Relaxed point defects in YCsO2 (P63/mmc)

Each is one defect in a periodic cell, named by the atoms that it adds and removes. Nearby atoms may have rearranged, and its site needn't be the most stable one. Unless it was free, the lattice is the bulk crystal's, which may come from another functional.

One O vacancy (Cs18O35Y18, charge +2), relaxed in r2SCAN:
71
Lattice="10.6029 0 0 5.3015 9.1824 0 0 0 13.6571" pbc="T T T"
Y 3.537 0 0.028
Y 7.07 -0.001 0.027
Y 5.303 3.047 0.015
Y 7.083 6.13 0.016
Y 10.606 6.122 0.029
Y 14.128 6.129 0.015
O 3.52 2.081 1.107
O 7.087 2.081 1.106
O 5.304 5.101 1.079
O 8.81 5.068 1.105
O 12.4 5.067 1.106
O 7.028 8.156 1.106
O 10.605 8.162 1.138
O 14.183 8.156 1.107
Cs 5.309 1.024 3.436
Cs 3.548 4.09 3.416
Cs 7.068 4.089 3.415
Cs 5.308 7.137 3.415
Cs 8.845 7.148 3.438
Cs 12.376 7.147 3.436
Cs 1.794 1.014 3.544
Cs 8.822 1.013 3.545
Cs 10.61 4.11 3.543
O 3.523 2.027 5.688
O 7.083 2.026 5.69
O 10.604 2.039 5.675
O 5.303 5.101 5.696
O 8.854 5.094 5.689
O 12.354 5.096 5.688
O 7.073 8.179 5.689
O 10.604 8.161 5.715
O 14.133 8.179 5.69
Y 0.002 0 6.84
Y 1.77 3.061 6.839
Y 5.304 3.063 6.803
Y 8.838 3.061 6.84
Y 3.539 6.121 6.803
Y 7.069 6.121 6.803
Y 10.605 6.129 6.834
Y 8.845 9.178 6.833
Y 12.365 9.178 6.835
O 3.533 4.079 7.933
O 7.076 4.079 7.935
O 5.305 7.148 7.935
O 8.829 7.137 7.949
O 1.766 1.024 7.958
O 5.303 1.033 7.95
O 8.843 1.023 7.959
O 10.606 4.077 7.958
O 12.383 7.136 7.95
Cs 3.538 2.026 10.168
Cs 7.059 2.027 10.169
Cs 5.298 5.096 10.19
Cs 8.838 5.108 10.168
Cs 12.362 5.108 10.167
Cs 7.078 8.156 10.168
Cs 14.122 8.156 10.169
Cs 10.6 2.037 10.272
Cs 10.6 8.158 10.299
O 3.557 4.093 12.484
O 7.05 4.094 12.484
O 5.304 7.118 12.483
O 5.304 1.017 12.573
O 8.842 7.143 12.572
O 12.37 7.144 12.572
O 1.689 1.068 12.669
O 8.917 1.066 12.667
O 10.606 3.987 12.67
Y 1.946 3.163 13.524
Y 8.661 3.162 13.523
Y 5.303 8.979 13.524

One O vacancy (Cs18O35Y18, charge +1, atomic moments summing to 0.4 μB), relaxed in r2SCAN:
71
Lattice="10.6029 0 0 5.3015 9.1824 0 0 0 13.6571" pbc="T T T"
Y 3.537 0.001 0.012
Y 7.071 0 0.013
Y 5.304 3.048 0.001
Y 7.082 6.128 0.001
Y 10.606 6.122 0.012
Y 14.129 6.128 0.001
O 3.543 2.064 1.106
O 7.065 2.065 1.107
O 5.304 5.102 1.087
O 8.812 5.095 1.102
O 12.396 5.095 1.105
O 7.052 8.143 1.102
O 14.158 8.145 1.106
O 10.604 8.161 1.131
Cs 5.308 1.024 3.421
Cs 3.543 4.086 3.402
Cs 7.072 4.085 3.402
Cs 5.307 7.142 3.402
Cs 8.841 7.144 3.422
Cs 12.376 7.145 3.422
Cs 1.794 1.012 3.513
Cs 8.821 1.011 3.512
Cs 10.609 4.109 3.513
O 3.531 2.038 5.703
O 7.076 2.037 5.704
O 10.605 2.04 5.701
O 5.303 5.101 5.701
O 8.842 5.097 5.703
O 12.367 5.098 5.703
O 7.07 8.168 5.703
O 10.604 8.162 5.71
O 14.139 8.168 5.704
Y 1.771 3.062 6.84
Y 5.304 3.063 6.813
Y 8.836 3.062 6.84
Y 3.539 6.121 6.813
Y 7.069 6.121 6.812
Y 10.605 6.128 6.832
Y 5.303 9.181 6.84
Y 8.843 9.179 6.832
Y 12.367 9.179 6.833
O 3.536 4.081 7.949
O 7.073 4.081 7.949
O 5.304 7.144 7.949
O 1.771 1.02 7.959
O 5.303 1.027 7.952
O 8.837 1.02 7.959
O 10.606 4.083 7.959
O 8.833 7.14 7.951
O 12.378 7.139 7.951
Cs 3.536 2.031 10.19
Cs 7.064 2.031 10.191
Cs 5.3 5.099 10.212
Cs 8.839 5.104 10.189
Cs 12.365 5.104 10.189
Cs 7.075 8.16 10.19
Cs 14.129 8.16 10.192
Cs 10.602 2.038 10.278
Cs 10.602 8.159 10.285
O 5.304 1.013 12.547
O 3.538 4.081 12.505
O 7.068 4.078 12.502
O 5.301 7.141 12.502
O 8.844 7.145 12.545
O 12.367 7.146 12.546
O 1.723 1.048 12.607
O 8.885 1.047 12.606
O 10.606 4.026 12.607
Y 1.884 3.127 13.576
Y 8.724 3.127 13.575
Y 5.304 9.05 13.575

One Y vacancy (Cs18O36Y17, charge -3), relaxed in r2SCAN:
71
Lattice="10.6029 0 0 5.3015 9.1824 0 0 0 13.6571" pbc="T T T"
Y 3.486 0.003 0
Y 1.743 3.02 0
Y 10.601 6.122 0.018
O 8.849 5.11 1.105
O 12.358 5.11 1.103
O 10.603 8.149 1.103
O 3.54 2.045 1.189
O 7.063 2.044 1.185
O 5.301 5.096 1.184
O 10.603 2.391 1.277
O 7.371 7.988 1.275
O 13.83 7.985 1.274
Cs 1.741 1.01 3.235
Cs 8.877 1.007 3.212
Cs 5.306 7.195 3.194
Cs 5.307 1.012 3.372
Cs 3.526 4.099 3.372
Cs 7.088 4.098 3.376
Cs 10.608 4.121 3.404
Cs 8.869 7.133 3.405
Cs 12.344 7.131 3.405
O 3.533 2.042 5.695
O 7.066 2.043 5.694
O 10.602 2.046 5.717
O 5.3 5.1 5.694
O 8.833 5.102 5.733
O 12.369 5.102 5.734
O 7.071 8.163 5.718
O 10.601 8.165 5.734
O 14.132 8.163 5.716
Y 3.523 0.002 6.828
Y 7.077 0.002 6.824
Y 10.602 0.002 6.826
Y 5.3 3.063 6.813
Y 8.84 3.054 6.826
Y 12.364 3.054 6.827
Y 7.062 6.133 6.825
Y 10.602 6.124 6.84
Y 14.141 6.132 6.822
O 1.77 1.025 7.934
O 5.301 1.021 7.917
O 8.831 1.024 7.933
O 3.532 4.085 7.916
O 7.07 4.085 7.918
O 5.3 7.14 7.932
O 10.602 4.085 7.957
O 8.836 7.143 7.957
O 12.37 7.144 7.956
Cs 3.561 2.056 10.243
Cs 7.031 2.055 10.246
Cs 5.294 5.062 10.243
Cs 8.815 5.089 10.273
Cs 12.376 5.089 10.276
Cs 10.595 8.175 10.278
Cs 10.596 1.991 10.446
Cs 7.022 8.182 10.445
Cs 14.163 8.178 10.414
O 2.076 1.199 12.375
O 8.531 1.197 12.374
O 5.301 6.79 12.372
O 5.301 1.035 12.547
O 3.546 4.074 12.546
O 7.055 4.074 12.545
O 10.603 4.086 12.466
O 8.841 7.14 12.464
O 12.364 7.139 12.46
Y 5.301 3.063 13.63
Y 14.159 6.164 13.649
Y 7.116 0.001 13.652
Y 8.859 3.02 13.655
Y 7.045 6.162 13.653

One Y vacancy (Cs18O36Y17, charge -2, atomic moments summing to 0.8 μB), loosely relaxed in r2SCAN:
71
Lattice="10.6029 0 0 5.3015 9.1824 0 0 0 13.6571" pbc="T T T"
Y 3.514 0.004 0
Y 1.758 3.045 0.001
Y 10.602 6.124 0.013
O 8.844 5.108 1.104
O 12.362 5.11 1.104
O 10.604 8.155 1.103
O 3.537 2.043 1.175
O 7.066 2.043 1.17
O 5.301 5.1 1.168
O 10.598 2.38 1.272
O 7.358 7.991 1.271
O 13.848 7.996 1.263
Cs 5.301 7.177 3.246
Cs 1.751 1.018 3.283
Cs 8.862 1.01 3.26
Cs 5.309 1.02 3.396
Cs 3.533 4.095 3.396
Cs 7.078 4.093 3.403
Cs 10.608 4.115 3.431
Cs 8.865 7.136 3.43
Cs 12.355 7.138 3.429
O 3.53 2.041 5.694
O 7.069 2.043 5.693
O 10.602 2.046 5.714
O 5.301 5.104 5.692
O 8.835 5.103 5.73
O 12.368 5.103 5.728
O 7.071 8.163 5.714
O 10.6 8.163 5.731
O 14.134 8.163 5.712
Y 3.523 0.003 6.829
Y 7.078 0.002 6.821
Y 10.603 0.003 6.824
Y 5.3 3.064 6.803
Y 8.841 3.054 6.826
Y 12.364 3.055 6.828
Y 7.063 6.132 6.825
Y 10.603 6.123 6.846
Y 14.141 6.131 6.821
O 1.768 1.024 7.938
O 5.303 1.024 7.92
O 8.832 1.023 7.936
O 3.535 4.083 7.921
O 7.067 4.083 7.921
O 5.299 7.141 7.934
O 10.602 4.083 7.958
O 8.835 7.144 7.956
O 12.373 7.147 7.956
Cs 3.55 2.049 10.223
Cs 7.046 2.049 10.219
Cs 5.298 5.076 10.217
Cs 8.821 5.093 10.251
Cs 12.368 5.094 10.252
Cs 10.594 8.165 10.255
Cs 10.593 2.011 10.4
Cs 7.039 8.168 10.397
Cs 14.151 8.17 10.363
O 2.054 1.189 12.385
O 8.545 1.189 12.379
O 5.3 6.806 12.378
O 5.3 1.03 12.547
O 3.541 4.076 12.546
O 7.058 4.075 12.544
O 10.603 4.085 12.481
O 8.839 7.142 12.48
O 12.366 7.142 12.475
Y 5.3 3.061 13.636
Y 7.06 6.138 13.65
Y 14.143 6.137 13.649
Y 7.084 0.001 13.651
Y 8.844 3.047 13.652

One interstitial O atom (Cs18O37Y18, charge -2), loosely relaxed in r2SCAN:
73
Lattice="10.6029 0 0 5.3015 9.1824 0 0 0 13.6571" pbc="T T T"
Y 1.803 3.053 0.403
O 3.769 1.9 1.006
O 10.421 1.911 1.02
O 12.388 5.335 0.999
O 7.091 2.025 1.103
O 5.36 5.111 1.081
O 8.826 5.11 1.084
O 7.096 8.11 1.089
O 14.157 8.149 1.105
O 10.628 8.15 1.097
O 1.817 3.066 2.493
Cs 5.296 1.017 3.345
Cs 8.864 1.013 3.346
Cs 12.39 7.082 3.345
Cs 7.085 4.056 3.397
Cs 5.326 7.124 3.389
Cs 8.869 7.126 3.398
Cs 1.776 0.86 3.508
Cs 3.724 4.148 3.52
Cs 10.48 4.126 3.509
O 7.096 2.04 5.724
O 10.616 8.134 5.72
O 14.179 8.134 5.727
O 3.577 2.009 5.787
O 10.612 2.01 5.787
O 5.363 5.104 5.832
O 8.83 5.103 5.821
O 12.397 5.106 5.787
O 7.099 8.109 5.816
Y 1.794 3.045 6.842
Y 12.393 9.164 6.807
Y 5.328 3.039 6.87
Y 8.864 3.04 6.871
Y 3.559 6.104 6.878
Y 7.097 6.108 6.898
Y 10.632 6.107 6.872
Y 5.328 9.167 6.876
Y 8.869 9.163 6.874
O 1.799 1.009 7.989
O 5.351 0.994 7.971
O 8.843 0.992 7.967
O 7.097 4.037 8.017
O 3.559 4.059 7.995
O 10.633 4.064 7.99
O 5.308 7.14 8.02
O 8.886 7.137 8.021
O 12.397 7.149 7.97
Cs 7.093 2.019 10.232
Cs 14.158 8.145 10.225
Cs 10.623 8.151 10.224
Cs 3.542 2.025 10.348
Cs 10.638 2.031 10.34
Cs 5.312 5.079 10.255
Cs 8.859 5.074 10.258
Cs 12.396 5.066 10.341
Cs 7.089 8.159 10.254
O 5.371 0.984 12.437
O 8.826 0.984 12.443
O 12.396 7.181 12.434
O 7.09 4.075 12.463
O 5.33 7.129 12.461
O 8.851 7.126 12.455
O 1.787 0.974 12.56
O 3.581 4.082 12.56
O 10.592 4.087 12.55
Y 5.331 3.047 13.611
Y 8.855 3.047 13.609
Y 3.559 6.115 13.611
Y 7.09 6.109 13.62
Y 10.62 6.113 13.608
Y 5.322 9.167 13.616
Y 8.861 9.162 13.607
Y 12.393 9.169 13.607

One interstitial O atom (Cs18O37Y18, charge -1, atomic moments summing to 0.9 μB), loosely relaxed in r2SCAN:
73
Lattice="10.6029 0 0 5.3015 9.1824 0 0 0 13.6571" pbc="T T T"
Y 12.35 3.076 0.106
O 3.743 1.93 1.081
O 10.391 1.98 1.06
O 7.061 2.055 1.103
O 5.32 5.124 1.102
O 8.812 5.119 1.095
O 12.322 5.314 1.056
O 7.058 8.139 1.11
O 10.59 8.165 1.102
O 14.124 8.172 1.122
O 2.128 2.848 2.185
Cs 5.279 1.038 3.387
Cs 8.839 1.008 3.372
Cs 10.686 4.029 3.378
Cs 7.152 4.065 3.415
Cs 5.33 7.104 3.389
Cs 8.9 7.08 3.413
Cs 12.389 7.145 3.379
Cs 1.749 0.806 3.618
Cs 3.726 4.222 3.598
O 7.104 2.022 5.726
O 8.873 5.076 5.749
O 10.634 8.132 5.727
O 14.197 8.122 5.73
O 3.586 2.005 5.777
O 10.642 1.994 5.768
O 5.387 5.082 5.822
O 12.424 5.08 5.765
O 7.121 8.089 5.82
Y 8.886 3.029 6.841
Y 10.652 6.087 6.843
Y 12.417 9.152 6.822
Y 1.813 3.03 6.855
Y 5.353 3.029 6.879
Y 3.583 6.098 6.876
Y 7.123 6.086 6.887
Y 5.34 9.144 6.882
Y 8.885 9.147 6.879
O 1.811 0.995 7.997
O 5.362 0.981 7.977
O 8.868 0.988 7.967
O 7.13 4.029 8.007
O 3.573 4.05 7.997
O 10.645 4.053 7.977
O 5.335 7.118 8.016
O 8.909 7.111 8.006
O 12.413 7.125 7.964
Cs 7.077 2.021 10.232
Cs 8.846 5.091 10.248
Cs 10.62 8.151 10.235
Cs 3.542 2.029 10.316
Cs 10.618 2.032 10.285
Cs 5.305 5.087 10.262
Cs 12.377 5.085 10.283
Cs 7.076 8.154 10.265
Cs 14.144 8.152 10.256
O 5.305 1.02 12.494
O 8.8 1.006 12.468
O 7.043 4.099 12.49
O 10.587 4.093 12.535
O 5.287 7.155 12.506
O 8.81 7.163 12.49
O 12.367 7.187 12.472
O 1.759 1.036 12.574
O 3.518 4.085 12.571
Y 7.051 0.015 13.629
Y 5.32 3.087 13.635
Y 8.82 3.064 13.62
Y 7.05 6.137 13.639
Y 10.593 6.137 13.621
Y 8.822 9.16 13.642
Y 10.577 0.021 13.652
Y 14.112 6.139 13.651

One interstitial Cs atom (Cs19O36Y18, charge +1), loosely relaxed in r2SCAN:
73
Lattice="10.6029 0 0 5.3015 9.1824 0 0 0 13.6571" pbc="T T T"
Y 8.833 2.993 0.006
O 3.58 1.825 0.745
O 7.136 8.1 0.908
O 12.311 5.094 1.003
O 10.564 8.096 0.983
O 14.114 8.118 1.038
O 7.045 1.977 1.091
O 10.666 1.969 1.071
O 5.255 5.027 1.079
O 8.815 5.038 1.103
Cs 3.163 3.487 2.479
Cs 5.487 7.449 2.8
Cs 12.155 7.298 3.068
Cs 8.795 1.053 3.435
Cs 6.932 4.128 3.412
Cs 5.262 1.052 3.545
Cs 10.548 4.094 3.484
Cs 8.799 7.118 3.482
Cs 1.723 0.958 3.802
Cs 3.803 5.557 4.504
O 7.065 1.998 5.723
O 10.613 1.996 5.734
O 3.566 2.071 5.748
O 8.845 5.092 5.749
O 10.604 8.142 5.711
O 7.087 8.105 5.776
O 14.156 8.059 5.841
O 12.288 5.06 5.869
O 5.499 5.011 6.102
Y 12.385 9.142 6.836
Y 8.846 3.026 6.859
Y 1.771 3.051 6.892
Y 7.154 6.097 6.946
Y 10.606 6.097 6.869
Y 5.307 9.136 6.874
Y 8.863 9.15 6.889
Y 5.358 2.997 6.951
Y 14.146 6.168 7.3
O 8.847 0.975 7.941
O 1.789 0.989 7.96
O 5.324 0.951 7.987
O 10.596 4.038 7.983
O 8.887 7.153 8.008
O 3.525 4.05 8.073
O 7.171 3.989 8.063
O 12.361 7.145 8.076
O 5.322 7.165 8.117
Cs 10.581 1.982 10.14
Cs 3.543 1.976 10.206
Cs 7.104 1.97 10.205
Cs 8.85 5.026 10.226
Cs 7.075 8.105 10.226
Cs 10.611 8.102 10.221
Cs 5.341 5.024 10.311
Cs 12.334 5.034 10.291
Cs 14.137 8.155 10.341
O 5.393 0.95 12.394
O 1.685 0.958 12.367
O 8.824 6.987 12.428
O 8.841 0.983 12.516
O 3.521 4.03 12.472
O 7.094 3.995 12.498
O 10.567 3.988 12.473
O 5.285 7.066 12.494
O 12.367 7.082 12.471
Y 1.693 2.929 13.404
Y 5.347 2.943 13.501
Y 8.86 9.049 13.498
Y 5.303 9.155 13.521
Y 7.086 6.024 13.563
Y 10.574 6.041 13.577
Y 3.507 6.065 13.563
Y 12.362 9.133 13.573

One interstitial Y atom (Cs18O36Y19, charge +3), loosely relaxed in r2SCAN:
73
Lattice="10.6029 0 0 5.3015 9.1824 0 0 0 13.6571" pbc="T T T"
O 12.368 5.069 1.029
O 10.575 8.179 1.028
O 14.165 8.178 1.029
O 3.552 2.043 1.132
O 7.069 2.042 1.079
O 10.591 2.055 1.13
O 5.302 5.099 1.078
O 8.832 5.1 1.077
O 7.065 8.143 1.135
Y 1.768 1.02 1.444
Cs 5.308 1.024 3.434
Cs 8.837 1.025 3.435
Cs 3.541 4.084 3.435
Cs 7.072 4.084 3.447
Cs 10.602 4.087 3.437
Cs 5.304 7.141 3.434
Cs 8.839 7.14 3.437
Cs 12.372 7.145 3.44
Cs 1.769 1.024 4.266
O 7.068 2.044 5.706
O 5.303 5.1 5.706
O 8.832 5.1 5.706
O 12.37 5.081 5.707
O 10.584 8.172 5.709
O 14.154 8.172 5.709
O 3.551 2.049 5.793
O 10.586 2.047 5.796
O 7.066 8.145 5.797
Y 7.069 0.005 6.807
Y 5.319 3.072 6.842
Y 8.817 3.072 6.841
Y 3.538 6.119 6.809
Y 7.068 6.1 6.843
Y 10.6 6.119 6.808
Y 12.371 3.123 6.944
Y 8.89 9.153 6.946
Y 15.85 9.152 6.947
O 7.069 4.081 7.949
O 12.37 7.143 7.927
O 1.768 1.022 8.004
O 5.317 1.014 7.981
O 8.821 1.015 7.983
O 3.535 4.098 7.981
O 10.604 4.098 7.981
O 5.288 7.134 7.982
O 8.85 7.134 7.98
Cs 12.367 5.135 10.144
Cs 10.63 8.141 10.143
Cs 14.102 8.14 10.144
Cs 3.54 2.043 10.167
Cs 7.064 2.046 10.208
Cs 10.59 2.042 10.169
Cs 5.304 5.092 10.207
Cs 8.824 5.094 10.205
Cs 7.064 8.148 10.17
O 5.346 1.035 12.466
O 8.792 1.036 12.467
O 3.567 4.109 12.469
O 10.566 4.114 12.465
O 5.292 7.094 12.465
O 8.845 7.096 12.466
O 12.37 7.142 12.55
O 7.067 4.081 12.556
O 1.766 1.018 12.821
Y 12.364 3.332 13.333
Y 9.071 9.048 13.331
Y 15.669 9.044 13.33
Y 7.069 0.002 13.638
Y 5.35 3.089 13.641
Y 8.784 3.089 13.64
Y 3.535 6.119 13.639
Y 7.067 6.064 13.642
Y 10.599 6.121 13.639

One interstitial Y atom (Cs18O36Y19, charge +2, atomic moments summing to 0.5 μB), loosely relaxed in r2SCAN:
73
Lattice="10.6029 0 0 5.3015 9.1824 0 0 0 13.6571" pbc="T T T"
O 10.527 2.074 0.92
O 12.329 5.083 1.018
O 10.55 8.18 1.045
O 14.127 8.193 1.015
O 3.48 2.069 1.147
O 7.032 2.056 1.058
O 5.263 5.114 1.086
O 8.794 5.11 1.056
O 7.002 8.158 1.109
Y 1.684 1.039 1.566
Cs 5.389 1.014 3.432
Cs 8.914 1.018 3.393
Cs 10.67 4.011 3.403
Cs 8.886 7.1 3.392
Cs 12.395 7.136 3.441
Cs 3.559 4.08 3.451
Cs 7.107 4.071 3.457
Cs 5.337 7.162 3.458
Cs 2.059 0.891 4.339
O 7.094 2.044 5.723
O 5.335 5.09 5.732
O 8.852 5.087 5.716
O 12.396 5.084 5.714
O 10.603 8.174 5.714
O 14.168 8.159 5.714
O 10.632 2.025 5.793
O 3.624 2.114 5.875
O 7.055 8.071 5.854
Y 7.097 0 6.808
Y 8.861 3.057 6.828
Y 3.562 6.115 6.826
Y 10.623 6.111 6.801
Y 5.356 3.076 6.877
Y 12.397 3.109 6.928
Y 7.093 6.085 6.866
Y 15.884 9.15 6.921
Y 8.928 9.139 6.977
O 12.384 7.141 7.924
O 1.798 1.012 8
O 5.348 0.993 8.002
O 8.844 1.007 7.977
O 3.551 4.115 8.009
O 7.115 4.068 7.978
O 10.625 4.098 7.975
O 5.296 7.126 8.003
O 8.888 7.129 7.995
Cs 10.574 2.051 10.139
Cs 12.36 5.146 10.132
Cs 14.087 8.139 10.124
Cs 3.536 2.048 10.176
Cs 7.052 2.047 10.205
Cs 5.292 5.098 10.222
Cs 8.816 5.1 10.199
Cs 7.059 8.146 10.169
Cs 10.629 8.141 10.171
O 8.727 1.032 12.422
O 10.533 4.153 12.423
O 5.281 1.044 12.482
O 3.526 4.11 12.469
O 7.001 4.101 12.537
O 5.256 7.11 12.456
O 8.802 7.128 12.474
O 12.335 7.153 12.536
O 1.742 1.023 12.752
Y 12.301 3.304 13.333
Y 15.647 9.093 13.317
Y 8.978 9.085 13.392
Y 7.024 0.01 13.63
Y 5.292 3.097 13.645
Y 8.749 3.098 13.603
Y 7.021 6.088 13.636
Y 10.562 6.136 13.626
Y 14.099 6.13 13.633

O in place of one Cs atom (Cs17O37Y18, charge -1), loosely relaxed in r2SCAN:
72
Lattice="10.6029 0 0 5.3015 9.1824 0 0 0 13.6571" pbc="T T T"
Y 3.545 0.004 0.019
Y 7.082 0.006 0.032
Y 10.613 0.021 0.007
Y 5.316 3.065 0.024
Y 8.862 3.058 0.013
Y 3.546 6.126 0.018
Y 7.085 6.127 0.021
Y 10.615 6.122 0.015
O 5.314 5.108 1.14
O 10.622 2.049 1.159
O 3.549 2.05 1.151
O 7.071 2.053 1.164
O 8.843 5.114 1.165
O 12.389 5.107 1.151
O 7.082 8.157 1.163
O 10.608 8.16 1.166
O 14.151 8.151 1.163
Cs 1.778 1.028 3.426
Cs 5.314 1.033 3.383
Cs 3.556 4.09 3.43
Cs 10.617 4.085 3.435
Cs 8.843 7.143 3.406
Cs 12.39 7.139 3.389
Cs 8.849 1.029 3.487
Cs 7.088 4.083 3.456
Cs 5.316 7.149 3.451
O 10.608 8.157 5.633
O 7.07 2.045 5.71
O 3.558 2.067 5.682
O 5.324 5.106 5.732
O 8.828 5.063 5.737
O 12.41 5.098 5.684
O 7.038 8.168 5.734
O 14.154 8.159 5.711
O 10.58 2.023 5.767
Y 12.284 9.125 6.731
Y 3.535 0.005 6.804
Y 5.326 3.051 6.839
Y 3.544 6.137 6.835
Y 10.615 6.11 6.806
Y 0.052 0.026 6.931
Y 1.79 3.063 6.879
Y 8.899 3.081 6.94
Y 7.08 6.12 6.865
O 8.564 0.898 7.941
O 1.901 1.014 7.894
O 5.301 0.994 7.913
O 10.664 4.187 7.897
O 8.856 7.147 7.93
O 12.353 7.144 7.916
O 3.551 4.089 7.963
O 7.091 4.079 7.985
O 5.31 7.153 7.983
O 9.741 1.469 8.648
Cs 3.457 2.049 10.242
Cs 12.33 5.014 10.248
Cs 10.607 8.166 10.218
Cs 7.177 2.036 10.302
Cs 8.915 5.003 10.278
Cs 5.328 5.11 10.262
Cs 14.177 8.24 10.288
Cs 7.013 8.292 10.264
O 1.806 1.006 12.609
O 5.315 1.024 12.566
O 8.819 1.008 12.631
O 3.55 4.085 12.554
O 7.087 4.084 12.565
O 10.61 4.115 12.608
O 8.846 7.146 12.555
O 12.381 7.15 12.566
O 5.316 7.152 12.564
Y 1.766 3.058 13.641

O in place of one Cs atom (Cs17O37Y18, charge -3), relaxed in r2SCAN:
72
Lattice="10.6029 0 0 5.3015 9.1824 0 0 0 13.6571" pbc="T T T"
Y 5.213 3.025 0.017
Y 7.019 6.098 0.03
Y 14.057 6.067 0.015
Y 12.301 9.143 0.034
Y 8.738 3.023 0.068
Y 10.546 6.117 0.097
Y 8.805 9.134 0.115
Y 15.814 9.125 0.074
O 10.457 1.964 1.138
O 3.598 1.97 1.181
O 6.991 1.998 1.181
O 5.227 5.065 1.155
O 12.335 5.203 1.177
O 10.58 8.146 1.245
O 14.056 8.118 1.182
O 8.698 5.089 1.257
O 6.979 8.038 1.277
Cs 1.743 1.042 3.293
Cs 3.48 4.062 3.28
Cs 10.602 4.065 3.286
Cs 5.292 1.021 3.409
Cs 8.81 1.017 3.423
Cs 7.025 4.084 3.414
Cs 5.268 7.121 3.428
Cs 8.804 7.133 3.442
Cs 12.358 7.15 3.408
O 3.575 2.076 5.615
O 10.595 2.052 5.632
O 8.818 5.121 5.645
O 12.411 5.149 5.621
O 7.059 8.161 5.646
O 10.628 8.189 5.634
O 7.093 2.061 5.657
O 5.323 5.131 5.668
O 14.154 8.197 5.669
Y 3.549 0.028 6.753
Y 7.077 0.021 6.801
Y 10.619 0.04 6.8
Y 1.782 3.086 6.765
Y 5.324 3.092 6.772
Y 8.855 3.082 6.789
Y 10.62 6.148 6.759
Y 3.559 6.151 6.78
Y 7.096 6.154 6.831
O 10.657 4.148 7.736
O 1.83 1.053 7.75
O 3.574 4.124 7.842
O 8.851 7.177 7.838
O 5.314 1.026 7.859
O 8.834 1.044 7.904
O 7.084 4.076 7.879
O 5.301 7.186 7.9
O 12.373 7.178 7.875
Cs 3.643 2.236 10.122
Cs 12.564 5.146 10.166
Cs 6.957 1.854 10.277
Cs 9.487 3.898 10.273
Cs 5.798 5.332 10.264
Cs 10.211 7.884 10.307
Cs 14.063 8.202 10.262
Cs 6.666 9.017 10.31
O 11.829 2.685 10.966
O 3.55 4.092 12.54
O 5.239 0.944 12.569
O 8.73 0.967 12.587
O 7.003 4.016 12.589
O 5.222 7.122 12.581
O 12.281 7.138 12.555
O 8.769 7.118 12.66
O 1.75 0.757 12.839
O 10.39 4.195 12.804
Y 12.193 2.945 13.081

O in place of one Cs atom (Cs17O37Y18, charge -2, atomic moments summing to 0.9 μB), loosely relaxed in r2SCAN:
72
Lattice="10.6029 0 0 5.3015 9.1824 0 0 0 13.6571" pbc="T T T"
Y 7.029 0.02 0.037
Y 5.228 3.078 0.004
Y 8.758 3.086 0.026
Y 14.087 6.125 0
Y 3.522 0.007 0.078
Y 10.56 6.169 0.089
O 10.558 2.043 1.074
O 3.491 2.072 1.111
O 5.252 5.116 1.131
O 12.361 5.148 1.132
O 14.107 8.175 1.148
O 7.006 2.065 1.182
O 8.727 5.138 1.225
O 6.998 8.148 1.186
O 10.589 8.211 1.242
Cs 1.742 1.049 3.325
Cs 3.503 4.097 3.313
Cs 10.595 4.095 3.328
Cs 8.822 1.039 3.4
Cs 5.287 1.054 3.415
Cs 7.038 4.109 3.41
Cs 5.282 7.152 3.402
Cs 8.81 7.162 3.436
Cs 12.37 7.165 3.412
O 7.07 2.048 5.648
O 10.589 2.043 5.641
O 3.548 2.059 5.624
O 12.396 5.13 5.632
O 10.616 8.168 5.636
O 5.306 5.119 5.678
O 8.821 5.112 5.656
O 7.055 8.154 5.656
O 14.14 8.172 5.669
Y 3.536 0.01 6.764
Y 7.068 0.003 6.791
Y 10.609 0.03 6.815
Y 5.299 3.076 6.78
Y 8.831 3.061 6.79
Y 12.37 3.063 6.777
Y 3.544 6.132 6.795
Y 7.086 6.136 6.834
Y 10.611 6.125 6.777
O 1.805 1.018 7.803
O 10.649 4.122 7.785
O 5.297 1.013 7.865
O 8.807 1.036 7.886
O 3.549 4.091 7.891
O 7.066 4.062 7.89
O 5.299 7.162 7.917
O 8.842 7.165 7.868
O 12.37 7.155 7.905
Cs 3.461 2.04 10.178
Cs 5.549 5.134 10.241
Cs 12.512 5.084 10.222
Cs 14.148 8.261 10.238
Cs 6.848 1.829 10.25
Cs 9.403 3.865 10.278
Cs 10.407 7.888 10.275
Cs 6.946 8.386 10.258
O 11.617 2.424 11.24
O 3.544 4.128 12.512
O 5.257 7.161 12.533
O 5.263 1.003 12.584
O 8.717 1.032 12.591
O 7.014 4.073 12.57
O 8.798 7.179 12.628
O 12.319 7.184 12.564
O 1.815 0.845 12.65
O 10.454 4.274 12.755
Y 12.241 3.037 13.382
Y 10.539 0.017 13.632
Y 7.039 6.147 13.653
